Relaxed structures from a DFT study of an adlayer of N(CH3)2 on Ru/Si-terminated CsCl-type RuSi(110)

They can include metastable forms and reference structures, such as a clean host or a free molecule. Learned potentials proposed many of the starting structures, and made any amorphous part.

A slab (C12H36N6Ru32Si32), relaxed in rev-vdW-DF2 with the first 32 atoms held:
118
Lattice="10.1525 0 0 -3.3842 9.5719 0 0 0 25" pbc="T T F"
Ru 0.846 1.196 6
Si 3.384 1.196 6
Ru 5.922 1.196 6
Si 8.46 1.196 6
Si 0 3.59 6
Ru 2.538 3.59 6
Si 5.076 3.59 6
Ru 7.614 3.59 6
Ru -0.846 5.982 6
Si 1.692 5.982 6
Ru 4.23 5.982 6
Si 6.768 5.982 6
Si -1.692 8.375 6
Ru 0.846 8.375 6
Si 3.384 8.375 6
Ru 5.922 8.375 6
Si 0 0 8.072
Ru 2.538 0 8.072
Si 5.076 0 8.072
Ru 7.614 0 8.072
Ru -0.846 2.393 8.072
Si 1.692 2.393 8.072
Ru 4.23 2.393 8.072
Si 6.768 2.393 8.072
Si -1.692 4.786 8.072
Ru 0.846 4.786 8.072
Si 3.384 4.786 8.072
Ru 5.922 4.786 8.072
Ru -2.538 7.179 8.072
Si 0 7.179 8.072
Ru 2.538 7.179 8.072
Si 5.076 7.179 8.072
Ru 7.627 3.594 10.032
Ru 4.192 5.97 10.026
Ru 5.897 8.439 10.046
Ru 5.961 1.114 10.054
Si 5.134 3.565 10.144
Ru -0.815 5.978 10.136
Si 6.708 6.015 10.127
Ru 0.893 1.196 10.182
Si 3.412 1.184 10.222
Si 8.421 1.208 10.249
Si -0.003 3.571 10.208
Ru 2.512 3.58 10.151
Si 1.675 5.987 10.188
Si 3.427 8.34 10.241
Si -1.708 8.387 10.209
Ru 0.784 8.387 10.165
Si 5.172 0.054 12.122
Ru 4.449 2.417 12.113
Si 8.343 4.73 12.082
Si 3.481 4.85 12.083
Ru 5.9 4.848 12.092
Ru 7.46 7.154 12.086
Si 6.736 9.509 12.116
Ru 9.16 2.437 12.175
Ru 0.835 4.775 12.246
Ru 2.583 7.132 12.155
Si 2.032 2.444 12.28
Si -0.272 7.106 12.275
Ru 4.291 9.467 12.347
Ru 2.537 0.003 12.352
Si 6.842 2.749 13.136
Si 4.959 6.962 13.116
N 1.513 3.366 13.834
N 0.163 6.192 13.862
H -0.509 2.603 14.066
H 2.162 6.978 14.097
N 7.593 0.155 14.374
H 3.201 4.549 14.396
H -1.5 4.968 14.398
N -0.899 9.563 14.406
C 0.524 2.544 14.528
H 5.54 0.39 14.604
H 0.862 1.501 14.558
H 7.133 6.26 14.584
C 1.133 7.037 14.562
H -2.31 8.05 14.61
H 0.8 8.084 14.573
H 9.643 0.357 14.653
H 3.827 1.545 14.693
H 4.671 3.259 14.669
C 2.364 4.006 14.85
N 6.715 3.032 14.904
C -0.697 5.55 14.864
N 5.095 6.539 14.874
C 8.762 0.032 15.204
C -1.69 8.699 15.231
C 3.015 9.566 15.155
C 3.235 0.843 15.279
H 1.763 4.728 15.418
C 6.418 6.304 15.411
H 2.8 8.522 15.419
C 5.399 3.155 15.479
H -0.093 4.862 15.471
H 5.56 8.559 15.492
H 8.667 2.716 15.631
H 0.38 2.896 15.561
H 2.76 3.275 15.565
H -1.142 6.28 15.55
H 1.265 6.699 15.603
H 3.137 6.62 15.665
H 3.905 0.256 15.945
H -1.048 8.088 15.902
H -2.339 9.279 15.923
H 2.568 1.398 15.976
C 7.677 2.983 15.981
H 6.465 5.355 15.96
C 4.169 6.548 15.989
H 6.485 0.535 16.118
H 8.666 0.613 16.141
H 5.149 2.278 16.105
H 5.321 4.036 16.137
H 6.718 7.096 16.127
H 7.743 3.957 16.508
H 4.269 5.615 16.577
H 4.372 7.38 16.696
H 7.377 2.243 16.75

A slab (C12H36N6Ru32Si32), relaxed in rev-vdW-DF2 with the first 32 atoms held:
118
Lattice="10.1525 0 0 -3.3842 9.5719 0 0 0 25" pbc="T T F"
Ru 0.846 1.196 6
Si 3.384 1.196 6
Ru 5.922 1.196 6
Si 8.46 1.196 6
Si 0 3.59 6
Ru 2.538 3.59 6
Si 5.076 3.59 6
Ru 7.614 3.59 6
Ru -0.846 5.982 6
Si 1.692 5.982 6
Ru 4.23 5.982 6
Si 6.768 5.982 6
Si -1.692 8.375 6
Ru 0.846 8.375 6
Si 3.384 8.375 6
Ru 5.922 8.375 6
Si 0 0 8.072
Ru 2.538 0 8.072
Si 5.076 0 8.072
Ru 7.614 0 8.072
Ru -0.846 2.393 8.072
Si 1.692 2.393 8.072
Ru 4.23 2.393 8.072
Si 6.768 2.393 8.072
Si -1.692 4.786 8.072
Ru 0.846 4.786 8.072
Si 3.384 4.786 8.072
Ru 5.922 4.786 8.072
Ru -2.538 7.179 8.072
Si 0 7.179 8.072
Ru 2.538 7.179 8.072
Si 5.076 7.179 8.072
Ru 5.93 1.21 10.028
Ru 7.644 3.541 10.037
Ru 2.509 3.594 10.019
Ru 4.26 5.999 10.029
Ru 0.819 8.357 10.034
Ru 0.87 1.208 10.053
Ru -0.881 6.027 10.055
Ru 5.921 8.363 10.067
Si 3.444 1.188 10.203
Si -0.053 3.586 10.242
Si 5.069 3.642 10.175
Si 1.705 5.951 10.2
Si 3.327 8.379 10.201
Si 8.518 1.158 10.267
Si 6.821 6.015 10.251
Si -1.73 8.424 10.32
Si 1.691 2.457 12.026
Si 6.753 2.381 12.08
Ru 4.249 2.536 12.112
Ru 0.685 4.825 12.144
Ru 6.066 4.774 12.14
Ru 2.579 7.038 12.139
Si 5.078 7.112 12.136
Si 0.009 7.207 12.119
Ru 4.091 9.565 12.143
Ru 2.724 0.044 12.199
Ru -0.753 2.239 12.273
Ru -2.589 7.329 12.296
Si 5.138 0.154 12.893
Si 3.606 4.892 13.039
Si 8.432 4.749 13.088
Si 0.218 0.22 13.456
N 1.912 0.566 14.212
N 8.73 3.227 14.19
H 4.579 8.41 14.185
H 1.999 2.689 14.333
H 2.293 7.388 14.346
H 6.721 2.645 14.402
N -1.923 6.069 14.381
H 3.525 1.873 14.567
H 0.51 3.9 14.639
H 6.155 5.814 14.652
H 0.114 6.469 14.682
N 2.035 9.457 14.665
C 2.451 1.8 14.776
N 3.539 4.794 14.826
H -1.689 8.179 14.781
C 7.669 2.57 14.945
H -0.022 8.782 14.861
H 1.613 5.56 15.04
H 7.907 1.51 15.085
H 0.15 2.232 15.143
C -0.254 3.24 15.066
H 5.386 3.842 15.055
C -1.062 9.023 15.056
N 6.246 9.385 15.051
C 2.133 8.113 15.174
C 5.01 8.668 15.168
C 7.058 5.983 15.251
C -0.774 6.236 15.275
H 5.258 1.839 15.42
C 4.551 4.199 15.665
C 2.419 5.162 15.656
H 5.119 7.724 15.741
H 1.228 7.813 15.734
H 4.274 9.287 15.7
C 5.308 0.809 15.769
H 6.947 6.932 15.801
H 2.296 1.833 15.874
H 7.543 3.05 15.936
H -0.597 5.324 15.853
H 2.969 7.992 15.877
H 7.176 5.177 15.999
H -0.945 7.023 16.02
H -0.52 3.56 16.092
H -1.173 9.244 16.132
H 2.034 4.283 16.213
H 4.134 3.36 16.255
C 10.001 0.219 16.396
H 4.404 0.609 16.381
H 0.714 0.881 16.429
H 4.937 4.934 16.4
H 2.708 5.912 16.418
H 6.174 0.718 16.454
H 9.158 0.759 16.878
H 6.834 8.91 17.038

A slab (C12H36N6Ru32Si32), relaxed in rev-vdW-DF2 with the first 32 atoms held:
118
Lattice="10.1525 0 0 -3.3842 9.5719 0 0 0 25" pbc="T T F"
Ru 0.846 1.196 6
Si 3.384 1.196 6
Ru 5.922 1.196 6
Si 8.46 1.196 6
Si 0 3.59 6
Ru 2.538 3.59 6
Si 5.076 3.59 6
Ru 7.614 3.59 6
Ru -0.846 5.982 6
Si 1.692 5.982 6
Ru 4.23 5.982 6
Si 6.768 5.982 6
Si -1.692 8.375 6
Ru 0.846 8.375 6
Si 3.384 8.375 6
Ru 5.922 8.375 6
Si 0 0 8.072
Ru 2.538 0 8.072
Si 5.076 0 8.072
Ru 7.614 0 8.072
Ru -0.846 2.393 8.072
Si 1.692 2.393 8.072
Ru 4.23 2.393 8.072
Si 6.768 2.393 8.072
Si -1.692 4.786 8.072
Ru 0.846 4.786 8.072
Si 3.384 4.786 8.072
Ru 5.922 4.786 8.072
Ru -2.538 7.179 8.072
Si 0 7.179 8.072
Ru 2.538 7.179 8.072
Si 5.076 7.179 8.072
Ru 4.231 5.941 10.025
Ru 0.847 8.388 10.033
Ru 5.99 8.374 10.045
Ru 5.907 1.226 10.136
Ru -0.937 5.992 10.054
Si 1.652 6.03 10.145
Si 3.436 8.33 10.126
Ru 0.832 1.242 10.184
Si 3.367 1.186 10.21
Si 8.476 1.188 10.208
Ru 7.646 3.537 10.163
Si -0.021 3.615 10.222
Ru 2.538 3.562 10.152
Si 5.085 3.575 10.187
Si 6.72 6.011 10.238
Si -1.668 8.343 10.25
Si -1.672 4.902 12.124
Si 3.414 4.898 12.086
Ru 0.799 5.007 12.114
Ru 2.617 7.181 12.093
Si 1.681 9.444 12.081
Ru 4.259 9.424 12.085
Si 6.717 9.528 12.109
Ru 4.222 2.377 12.247
Ru 5.866 4.811 12.154
Ru -0.752 9.444 12.178
Si 6.788 2.119 12.274
Si 1.623 2.737 12.281
Ru 7.488 7.207 12.344
Ru -0.845 2.401 12.351
Si 4.924 7.001 13.122
Si 0.336 7.375 13.139
N 2.659 2.537 13.835
N 5.786 2.22 13.863
H 2.59 0.372 14.07
H 5.84 4.365 14.099
H 5.21 0.237 14.391
N 9.299 2.362 14.406
H 3.22 4.519 14.399
N -2.391 7.246 14.367
H 1.099 1.311 14.544
C 2.195 1.333 14.525
H 8.318 0.543 14.621
C 6.251 3.42 14.562
H 7.349 3.466 14.569
H -1.44 5.412 14.617
H 3.533 8.805 14.6
H -3.03 9.21 14.605
H 0.179 4.137 14.684
H 1.511 5.485 14.674
C 5.464 1.193 14.861
C 2.982 3.55 14.853
N 4.494 6.985 14.881
N 0.65 7.353 14.908
C 8.739 1.338 15.237
C -2.123 6.077 15.158
C -2.883 8.312 15.2
C -0.292 3.352 15.274
H 4.596 1.519 15.45
H 3.86 3.22 15.422
H 7.125 5.505 15.409
C 3.835 8.152 15.423
C 1.186 6.145 15.484
H 6.29 1.031 15.565
H 2.563 1.315 15.563
H 5.892 3.426 15.604
H 2.16 3.684 15.567
H 6.296 8.064 15.646
H -0.195 9.141 15.628
H 5.222 5.162 15.666
H 9.5 0.91 15.926
H 7.96 1.753 15.912
H -1.066 3.798 15.938
H 0.449 2.905 15.974
C 4.798 6.105 15.991
H 2.938 7.872 15.992
C 0.312 8.254 15.985
H -2.197 8.527 16.041
H 0.437 5.631 16.116
H -1.661 6.353 16.126
H 2.05 6.354 16.135
H 4.489 8.707 16.125
H 1.218 8.573 16.538
H 3.878 5.877 16.563
H 5.501 6.569 16.717
H -0.34 7.759 16.734

A slab (C14H42N7Ru32Si32), relaxed in rev-vdW-DF2 with the first 32 atoms held:
127
Lattice="10.1525 0 0 -3.3842 9.5719 0 0 0 25" pbc="T T F"
Ru 0.846 1.196 6
Si 3.384 1.196 6
Ru 5.922 1.196 6
Si 8.46 1.196 6
Si 0 3.59 6
Ru 2.538 3.59 6
Si 5.076 3.59 6
Ru 7.614 3.59 6
Ru -0.846 5.982 6
Si 1.692 5.982 6
Ru 4.23 5.982 6
Si 6.768 5.982 6
Si -1.692 8.375 6
Ru 0.846 8.375 6
Si 3.384 8.375 6
Ru 5.922 8.375 6
Si 0 0 8.072
Ru 2.538 0 8.072
Si 5.076 0 8.072
Ru 7.614 0 8.072
Ru -0.846 2.393 8.072
Si 1.692 2.393 8.072
Ru 4.23 2.393 8.072
Si 6.768 2.393 8.072
Si -1.692 4.786 8.072
Ru 0.846 4.786 8.072
Si 3.384 4.786 8.072
Ru 5.922 4.786 8.072
Ru -2.538 7.179 8.072
Si 0 7.179 8.072
Ru 2.538 7.179 8.072
Si 5.076 7.179 8.072
Ru 0.89 1.173 10.024
Ru 5.943 1.215 10.019
Ru 0.826 8.352 10.045
Ru 5.906 8.356 10.035
Si 8.477 1.123 10.145
Si 0.033 3.6 10.143
Ru 2.493 3.646 10.051
Si 5.071 3.602 10.15
Ru 7.593 3.626 10.101
Ru -0.858 5.943 10.125
Ru 4.24 5.936 10.149
Si 3.401 1.091 10.19
Si 6.773 5.963 10.221
Si 3.313 8.418 10.222
Si 1.665 5.992 10.343
Si -1.688 8.376 10.384
Si 6.676 2.34 12.038
Ru 9.307 2.324 11.994
Si 1.714 2.359 11.974
Ru 4.188 2.397 12.049
Si 5.047 7.362 12.043
Si -1.453 4.674 12.134
Ru 7.593 0.095 12.213
Ru 5.979 4.734 12.222
Ru 2.564 7.223 12.214
Ru 7.398 7.237 12.209
Ru -0.813 9.551 12.275
Ru 0.987 4.644 12.421
Si 3.526 4.853 12.462
Si 5.135 0.351 13.174
Si 0.372 7.665 13.212
N 7.676 4.612 13.68
Si 6.136 9.088 13.744
N 1.073 0.24 13.989
H 0.103 2.122 13.953
N 4.669 5.063 13.982
H 7.284 6.719 14.007
H 1.855 2.17 14.162
H 4.3 7.154 14.245
H 7.199 2.626 14.344
H 2.386 6.402 14.314
C 0.959 1.621 14.435
H 8.915 3.065 14.415
C 7.917 5.855 14.397
H -1.174 6.13 14.413
H 5.122 3.049 14.47
H 2.951 3.525 14.455
C 7.897 3.441 14.557
N 1.025 4.346 14.601
C 4.751 6.295 14.746
N 5.142 0.704 14.933
C 5.072 4.037 14.941
H 5.788 6.52 14.943
N 0.652 7.344 14.988
H -1.873 8.025 14.969
H -0.6 9.232 15.014
C 2.063 7.09 15.124
H 2.679 7.995 15.087
C -1.669 9.084 15.079
H 7.128 0.131 15.178
H 3.267 1.62 15.151
C 2.274 3.966 15.189
H 6.048 4.301 15.351
H 7.564 5.776 15.439
H 0.831 1.698 15.521
H 7.792 3.719 15.617
N 5.838 8.949 15.6
H 8.752 1.452 15.67
H 2.773 4.824 15.667
H -0.736 4.992 15.657
H 4.255 6.169 15.722
C 6.3 0.543 15.761
C 4.105 1.284 15.754
H 4.401 4.022 15.808
C 0.19 4.453 15.783
H 2.14 3.231 16.013
H 2.281 6.58 16.079
H -2.012 9.415 16.072
H 6.589 1.522 16.194
H -0.05 3.452 16.21
C 9.043 0.629 16.326
H 4.507 2.148 16.312
H 6.653 7.083 16.323
C 0.052 7.448 16.319
H -0.989 7.107 16.367
H 3.745 0.591 16.533
H 0.747 4.965 16.592
H 2.722 9.443 16.627
C 6.159 7.995 16.658
H 0.088 8.459 16.752
H -0.187 0.925 16.873
H 0.615 6.811 17.015
H 8.27 0.515 17.108
H 5.25 7.701 17.225
H 6.852 8.454 17.394

A slab (C14H42N7Ru32Si32), relaxed in rev-vdW-DF2 with the first 32 atoms held:
127
Lattice="10.1525 0 0 -3.3842 9.5719 0 0 0 25" pbc="T T F"
Ru 0.846 1.196 6
Si 3.384 1.196 6
Ru 5.922 1.196 6
Si 8.46 1.196 6
Si 0 3.59 6
Ru 2.538 3.59 6
Si 5.076 3.59 6
Ru 7.614 3.59 6
Ru -0.846 5.982 6
Si 1.692 5.982 6
Ru 4.23 5.982 6
Si 6.768 5.982 6
Si -1.692 8.375 6
Ru 0.846 8.375 6
Si 3.384 8.375 6
Ru 5.922 8.375 6
Si 0 0 8.072
Ru 2.538 0 8.072
Si 5.076 0 8.072
Ru 7.614 0 8.072
Ru -0.846 2.393 8.072
Si 1.692 2.393 8.072
Ru 4.23 2.393 8.072
Si 6.768 2.393 8.072
Si -1.692 4.786 8.072
Ru 0.846 4.786 8.072
Si 3.384 4.786 8.072
Ru 5.922 4.786 8.072
Ru -2.538 7.179 8.072
Si 0 7.179 8.072
Ru 2.538 7.179 8.072
Si 5.076 7.179 8.072
Ru 0.838 1.217 10.034
Ru 5.942 1.165 10.014
Ru 2.554 3.548 10.037
Ru -0.861 5.934 10.04
Ru 4.184 6.024 10.022
Ru 5.974 8.296 10.011
Ru 0.814 8.362 10.049
Si 8.529 1.222 10.134
Ru 7.521 3.542 10.075
Si 3.396 1.131 10.203
Si 5.013 3.545 10.21
Si 0.034 3.659 10.201
Si -1.713 8.313 10.247
Si 3.324 8.391 10.194
Si 6.798 5.896 10.292
Si 1.694 6.054 10.319
Ru 7.845 0.023 12.049
Si 5.105 7.183 11.989
Ru 4.311 2.134 12.144
Si 6.776 2.307 12.145
Si 1.686 2.511 12.116
Ru -0.809 2.578 12.12
Ru 2.294 0.058 12.17
Ru 5.447 4.787 12.157
Ru 1.03 4.856 12.249
Ru -2.477 7.04 12.237
Ru 2.548 7.395 12.276
Si -0.031 0.367 12.853
Si 0.185 7.613 12.99
Si 5.682 0.175 13.162
Si -1.032 5.399 13.295
Si 3.22 4.77 13.424
N 7.412 3.042 13.67
H 5.467 3.853 13.82
H 6.869 5.116 13.801
H 1.879 0.1 13.909
C 6.55 4.088 14.118
H 6.834 7.476 14.072
H 3.594 0.8 14.184
N 3.269 6.448 14.187
H 4.81 7.874 14.357
C 2.867 0.039 14.514
H 8.149 1.308 14.55
H 5.338 6.196 14.485
H -0.902 2.698 14.597
N 6.641 9.519 14.64
C 8.202 2.388 14.683
H 1.688 2.507 14.72
N -0.045 8.285 14.693
H 1.322 6.182 14.826
C 4.54 6.891 14.752
N 5.925 0.498 14.934
H 4.657 2.183 14.91
C 7.024 8.165 14.941
H 0.662 4.252 15.029
N 3.245 3.891 15.051
N -1.135 5.258 15.104
H 6.458 4.103 15.206
C 2.234 6.664 15.176
H -2.071 8.05 15.185
H 2.061 7.729 15.254
H 2.421 0.417 15.438
H 4.322 9.053 15.45
C 2.338 2.877 15.525
C 5.242 1.57 15.606
H 7.861 2.662 15.697
H 7.122 6.028 15.686
H 0.043 1.755 15.769
C -0.074 4.554 15.777
H 4.48 6.956 15.849
H 6.434 7.794 15.796
C -0.024 0.678 15.899
C 3.447 9.494 15.918
H 2.893 2.038 15.958
H 4.827 4.974 16.005
H 5.969 2.229 16.114
C 8.022 5.589 16.107
C 0.078 8.007 16.116
C 3.992 4.314 16.231
H 2.504 6.267 16.169
H -0.451 3.67 16.326
H 0.228 6.953 16.334
H 4.577 1.189 16.409
H 1.716 3.256 16.356
H 0.881 0.367 16.456
H 0.435 5.175 16.542
H 9.276 0.455 16.566
H 7.19 0.726 16.583
H -0.851 8.315 16.636
H 0.896 8.58 16.59
H 2.973 8.748 16.582
H 7.721 4.68 16.672
H 4.395 3.438 16.766
H -1.723 6.288 16.859
H 3.338 4.827 16.966

A slab (C14H42N7Ru32Si32), relaxed in rev-vdW-DF2 with the first 32 atoms held:
127
Lattice="10.1525 0 0 -3.3842 9.5719 0 0 0 25" pbc="T T F"
Ru 0.846 1.196 6
Si 3.384 1.196 6
Ru 5.922 1.196 6
Si 8.46 1.196 6
Si 0 3.59 6
Ru 2.538 3.59 6
Si 5.076 3.59 6
Ru 7.614 3.59 6
Ru -0.846 5.982 6
Si 1.692 5.982 6
Ru 4.23 5.982 6
Si 6.768 5.982 6
Si -1.692 8.375 6
Ru 0.846 8.375 6
Si 3.384 8.375 6
Ru 5.922 8.375 6
Si 0 0 8.072
Ru 2.538 0 8.072
Si 5.076 0 8.072
Ru 7.614 0 8.072
Ru -0.846 2.393 8.072
Si 1.692 2.393 8.072
Ru 4.23 2.393 8.072
Si 6.768 2.393 8.072
Si -1.692 4.786 8.072
Ru 0.846 4.786 8.072
Si 3.384 4.786 8.072
Ru 5.922 4.786 8.072
Ru -2.538 7.179 8.072
Si 0 7.179 8.072
Ru 2.538 7.179 8.072
Si 5.076 7.179 8.072
Ru 0.813 1.19 9.98
Ru 2.537 3.573 9.988
Ru 4.281 5.984 10.022
Ru 7.645 3.568 10.133
Si 1.761 5.912 10.141
Ru -0.851 5.994 10.06
Ru 5.919 8.347 10.111
Si 3.265 1.198 10.204
Ru 5.969 1.21 10.171
Si 0.044 3.613 10.161
Si 5.001 3.584 10.204
Si 6.774 5.925 10.216
Ru 0.776 8.449 10.15
Si 3.449 8.382 10.202
Si 8.504 1.109 10.269
Si -1.76 8.433 10.287
Ru 3.958 2.386 12.139
Ru 0.887 4.835 12.11
Ru 2.663 7.049 12.052
Si 5.103 7.069 12.135
Si -0.014 7.269 12.089
Si 1.655 9.56 12.096
Si 7.036 2.332 12.174
Ru -0.683 2.357 12.154
Ru 5.761 4.668 12.151
Ru 7.633 7.1 12.183
Ru 1.75 0.379 12.3
Si -1.581 4.808 12.384
Ru 4.195 9.529 12.401
Si 1.681 2.716 13.143
Si 3.432 4.871 13.158
N 0.693 8.55 13.495
Si 9.857 0.408 13.608
N 6.401 2.972 13.767
H 1.841 6.806 13.842
H 4.258 2.571 13.938
N -1.917 5.879 13.982
H -1.281 9.193 13.991
H 5.463 1.112 14.124
H 3.453 0.835 14.276
C 5.291 2.186 14.263
H 6.275 5.247 14.26
H 0.134 5.961 14.273
C 1.682 7.837 14.275
H 2.621 8.399 14.303
C -0.195 9.357 14.303
H 8.256 3.624 14.521
H 5.518 7.803 14.527
H -0.058 4.035 14.7
H 7.899 1.913 14.779
C 7.468 2.923 14.775
C 7.07 5.73 14.831
C -0.783 6.185 14.836
H 3.948 7.112 14.833
N 4.061 9.268 14.811
N 1.567 2.79 14.921
N 3.499 4.962 14.973
H -2.253 8.076 15.044
C 4.599 7.96 15.105
H 6.673 6.681 15.163
H -0.748 7.223 15.168
H 5.172 2.335 15.345
H 1.474 5.457 15.267
H 1.325 7.638 15.291
N -0.013 0.2 15.401
C 0.314 3.301 15.412
H 5.438 4.251 15.408
H -0.183 9.03 15.352
H -0.45 2.535 15.494
H 3.397 2.122 15.748
H 7.318 5.157 15.739
H -0.812 5.56 15.744
H 7.07 3.16 15.776
C 2.408 5.402 15.814
H 2.142 9.544 15.829
C 6.619 0.125 15.941
C 4.586 4.699 15.895
C -2.632 8.651 15.884
C 2.334 2.176 15.98
H 1.986 1.164 16.232
H 6.74 1.181 16.209
H 4.836 7.842 16.181
H 2.633 6.386 16.276
H 8.703 1.454 16.408
H 0.427 3.768 16.408
H 4.92 5.627 16.403
H 6.897 7.982 16.508
H -1.789 8.954 16.542
C 9.474 0.713 16.597
H 4.249 4.015 16.7
H 2.264 4.705 16.656
H 3.511 9.115 16.84
H 2.243 2.775 16.905
H 5.619 9.456 17.158
H 0.069 1.166 17.277

A slab (C16H48N8Ru32Si32), relaxed in rev-vdW-DF2 with the first 32 atoms held:
136
Lattice="10.1525 0 0 -3.3842 9.5719 0 0 0 25" pbc="T T F"
Ru 0.846 1.196 6
Si 3.384 1.196 6
Ru 5.922 1.196 6
Si 8.46 1.196 6
Si 0 3.59 6
Ru 2.538 3.59 6
Si 5.076 3.59 6
Ru 7.614 3.59 6
Ru -0.846 5.982 6
Si 1.692 5.982 6
Ru 4.23 5.982 6
Si 6.768 5.982 6
Si -1.692 8.375 6
Ru 0.846 8.375 6
Si 3.384 8.375 6
Ru 5.922 8.375 6
Si 0 0 8.072
Ru 2.538 0 8.072
Si 5.076 0 8.072
Ru 7.614 0 8.072
Ru -0.846 2.393 8.072
Si 1.692 2.393 8.072
Ru 4.23 2.393 8.072
Si 6.768 2.393 8.072
Si -1.692 4.786 8.072
Ru 0.846 4.786 8.072
Si 3.384 4.786 8.072
Ru 5.922 4.786 8.072
Ru -2.538 7.179 8.072
Si 0 7.179 8.072
Ru 2.538 7.179 8.072
Si 5.076 7.179 8.072
Ru 0.852 1.239 10.039
Ru 5.938 1.216 9.991
Ru 4.237 6.011 9.973
Ru 0.79 8.388 10.048
Ru 7.688 3.523 10.088
Ru 2.529 3.612 10.105
Si 5.036 3.578 10.088
Si 1.708 5.927 10.091
Si 6.83 5.89 10.112
Ru -0.743 5.973 10.132
Si 3.318 8.371 10.122
Ru 5.938 8.4 10.103
Si 8.452 1.127 10.199
Si 3.331 1.117 10.29
Si 0.022 3.618 10.4
Si -1.728 8.503 10.414
Si 6.67 2.593 12.039
Ru 5.709 4.826 11.983
Ru 2.521 7.002 12.024
Ru 7.531 6.993 12.024
Ru 4.322 2.303 12.075
Si 4.954 7.38 12.079
Si -0.043 7.246 12.158
Ru 3.761 9.518 12.155
Si 3.337 4.547 12.296
Ru 1.002 4.651 12.498
Ru -0.62 9.52 12.491
H -0.508 1.618 12.607
H 8.205 5.432 12.879
Si 1.616 9.47 13.182
N 7.675 1.883 13.384
C 9.114 2.109 13.434
H -0.766 3.191 13.372
N -0.068 6.11 13.635
N 5.989 7.246 13.581
H 6.297 9.295 13.755
H 6.133 5.09 13.928
C -1.453 5.743 13.869
H 4.16 9.116 14.227
H 9.523 1.72 14.384
Ru 3.205 2.622 14.384
H -1.561 4.813 14.44
C 5.777 6.05 14.405
H -1.961 6.541 14.424
C 6.39 8.393 14.369
H -2.712 8.273 14.616
Si 2.176 0.645 14.666
H 6.003 1.947 14.697
C 7.066 2.212 14.686
Si 1.428 3.839 14.736
H 4.721 5.899 14.656
C 0.489 6.731 14.837
H 1.585 6.767 14.769
H 7.124 3.298 14.877
H 0.11 7.762 14.877
N 2.159 9.192 14.867
H 3.617 7.654 15.08
C 3.515 8.755 15.051
H 6.366 6.121 15.333
H 5.811 8.495 15.301
H 7.586 1.679 15.501
H 0.188 6.192 15.738
H 8.82 3.449 15.758
H 3.932 9.16 15.996
C 1.519 9.227 16.144
H 0.455 9.457 16.052
N 1.44 0.099 16.2
H -1.379 7.628 16.173
N 0.594 4.112 16.284
H 3.513 6.11 16.449
Si 3.896 3.133 16.496
C -0.817 3.981 16.556
H 0.732 2.015 16.697
H -1.306 4.967 16.706
H 1.619 8.264 16.695
H 5.35 0.446 16.784
H 9.641 0.719 16.781
C -1.937 8.341 16.784
H 5.133 6.661 16.926
H 7.188 7.948 16.924
C 0.557 0.968 16.962
N 4.853 4.565 16.963
C 4.35 5.91 17.133
H 6.879 5.054 17.242
H 2.308 4.759 17.333
H 6.475 3.341 17.538
H -0.97 3.406 17.492
C 1.231 4.651 17.468
H 3.069 0.537 17.61
C 6.113 4.374 17.658
H 0.825 5.655 17.723
H -1.466 8.361 17.788
H 0.732 0.848 18.047
N 3.695 2.473 18.119
H 3.992 6.111 18.17
H 1.06 3.989 18.34
C 3.399 1.098 18.482
H 6.056 4.589 18.746
H 4.283 0.602 18.93
H 3.933 4.328 19.128
H 2.594 1.068 19.239
C 3.833 3.261 19.337
H 4.707 2.937 19.935
H 2.937 3.121 19.972
